Relaxed structures: Ag(111) on WO3(001) (monoclinic tungsten trioxide structure)

The metal film is strained to fit the substrate, and the learned potential PET-MAD placed it. DFT then relaxed the substrate's upper half and the film's two nearest planes, with the rest of the film rigid.

The substrate's slab alone (96 O and 32 W atoms), relaxed in r2SCAN+rVV10:
128
Lattice="7.2767 7.4324 0 -7.2767 7.4324 0 0 0 35.9374" pbc="T T F"
O 2.495 3.862 5.516
O -1.732 7.724 5.5
O 5.544 7.724 5.5
O 2.495 11.294 5.516
O 0.349 3.53 7.195
W 2.249 3.606 7.164
O -6.833 7.631 7.166
W -1.467 7.596 7.158
O 0.443 7.631 7.166
W 5.81 7.596 7.158
O 0.349 10.962 7.195
W 2.249 11.039 7.164
O -1.263 5.604 7.262
O -4.841 9.203 7.266
O 2.436 9.203 7.266
O -1.263 13.036 7.262
O -1.581 1.956 7.661
O -5.284 5.554 7.687
O 1.993 5.554 7.687
O -3.275 7.247 7.718
O 4.001 7.247 7.718
O -1.582 9.389 7.661
O -3.218 3.915 7.767
O -3.219 11.347 7.767
W -1.361 3.893 7.898
W -5.13 7.356 7.901
W 2.147 7.356 7.901
W -1.361 11.325 7.898
O 1.942 3.378 9.484
O -1.122 7.292 9.467
O 6.154 7.292 9.467
O 1.942 10.81 9.484
O -1.061 4.09 9.584
O -5.382 7.621 9.588
O 1.895 7.621 9.588
O -1.061 11.522 9.584
O -1.064 1.935 11.24
O -3.168 3.466 11.165
W 2.243 3.537 11.185
O -4.784 5.518 11.187
O 2.492 5.518 11.187
W -1.348 7.587 11.164
W 5.929 7.587 11.164
O -3.206 7.716 11.189
O 4.07 7.716 11.189
O -1.064 9.367 11.24
O -3.168 10.898 11.165
W 2.243 10.969 11.185
O -1.672 5.664 11.728
W -4.99 7.246 11.736
W 2.287 7.247 11.736
O -5.231 9.245 11.741
O 2.046 9.245 11.741
O -1.672 13.096 11.728
W -1.389 3.876 11.767
O 0.48 4.001 11.773
O -6.862 7.172 11.783
O 0.415 7.172 11.783
W -1.389 11.308 11.767
O 0.48 11.433 11.773
O -1.644 3.509 13.427
O -4.668 7.055 13.41
O 2.609 7.055 13.41
O -1.644 10.941 13.427
O 2.61 3.924 13.506
O -1.642 7.81 13.523
O 5.634 7.81 13.523
O 2.61 11.356 13.506
O 0.488 3.432 15.16
W 2.36 3.556 15.167
O -1.079 5.62 15.189
W -1.319 7.62 15.197
W 5.958 7.62 15.197
O -6.724 7.692 15.15
O 0.552 7.692 15.15
O -4.637 9.2 15.204
O 2.639 9.2 15.204
O 0.488 10.864 15.16
W 2.36 10.988 15.167
O -1.079 13.052 15.189
O -1.524 1.914 15.747
W -1.272 3.897 15.747
O -5.244 5.497 15.695
O 2.032 5.497 15.695
O -3.103 7.148 15.744
O 4.174 7.148 15.744
O -1.524 9.347 15.747
W -1.272 11.329 15.747
O -3.14 3.966 15.768
W -4.961 7.276 15.769
W 2.316 7.276 15.769
O -3.14 11.398 15.768
O 2.029 3.342 17.349
O -0.926 7.241 17.345
O 6.35 7.241 17.345
O 2.029 10.774 17.349
O -0.972 4.06 17.448
O -0.972 11.492 17.448
O -5.185 7.573 17.466
O 2.091 7.573 17.466
W 2.331 3.537 19.035
W -1.175 7.514 19.031
W 6.101 7.514 19.031
W 2.331 10.969 19.035
O -1.021 1.882 19.237
O -3.087 3.521 19.162
O -3.031 7.621 19.218
O 4.246 7.621 19.218
O -1.021 9.314 19.237
O -3.087 10.953 19.162
O -4.724 5.477 19.276
O 2.552 5.477 19.276
O 0.621 3.906 19.738
O -1.466 5.665 19.672
O -5.043 9.262 19.67
O 2.234 9.262 19.67
O 0.621 11.338 19.738
O -1.466 13.097 19.672
W -1.279 3.833 19.767
O -6.749 7.236 19.767
O 0.527 7.236 19.767
W -4.838 7.266 19.776
W 2.439 7.266 19.776
W -1.279 11.265 19.767
O -1.527 3.564 21.413
O -4.573 7.142 21.435
O 2.704 7.142 21.435
O -1.527 10.996 21.413

The strained film alone (60 Ag atoms), relaxed in r2SCAN+rVV10:
60
Lattice="7.2767 7.4324 0 -7.2767 7.4324 0 0 0 35.9374" pbc="T T F"
Ag -2.741 3.247 23.685
Ag 0.169 3.247 23.685
Ag 3.08 3.247 23.685
Ag -4.197 5.724 23.685
Ag -1.286 5.724 23.685
Ag 1.625 5.724 23.685
Ag 4.536 5.724 23.685
Ag -5.652 8.202 23.685
Ag -2.741 8.202 23.685
Ag 0.169 8.202 23.685
Ag 3.08 8.202 23.685
Ag 5.991 8.202 23.685
Ag -1.286 10.679 23.685
Ag 1.625 10.679 23.685
Ag 0.169 13.157 23.685
Ag 0.17 1.571 26.032
Ag -1.286 4.049 26.032
Ag 1.625 4.049 26.032
Ag -5.652 6.526 26.032
Ag -2.741 6.526 26.032
Ag 0.17 6.526 26.032
Ag 3.08 6.526 26.032
Ag 5.991 6.526 26.032
Ag -4.196 9.004 26.032
Ag -1.286 9.004 26.032
Ag 1.625 9.004 26.032
Ag 4.536 9.004 26.032
Ag -2.741 11.481 26.032
Ag 0.17 11.481 26.032
Ag 3.08 11.481 26.032
Ag -1.285 2.362 28.375
Ag 1.626 2.362 28.375
Ag -2.74 4.84 28.375
Ag 0.17 4.84 28.375
Ag 3.081 4.84 28.375
Ag -7.106 7.317 28.375
Ag -4.196 7.317 28.375
Ag -1.285 7.317 28.375
Ag 1.626 7.317 28.375
Ag 4.536 7.317 28.375
Ag -2.74 9.794 28.375
Ag 0.171 9.794 28.375
Ag 3.081 9.794 28.375
Ag -1.285 12.272 28.375
Ag 1.626 12.272 28.375
Ag -2.74 3.188 30.728
Ag 0.171 3.188 30.728
Ag 3.081 3.188 30.728
Ag -4.196 5.665 30.728
Ag -1.285 5.665 30.728
Ag 1.626 5.665 30.728
Ag 4.537 5.665 30.728
Ag -5.651 8.143 30.728
Ag -2.74 8.143 30.728
Ag 0.171 8.143 30.728
Ag 3.081 8.143 30.728
Ag 5.992 8.143 30.728
Ag -1.285 10.62 30.728
Ag 1.626 10.62 30.728
Ag 0.171 13.098 30.728
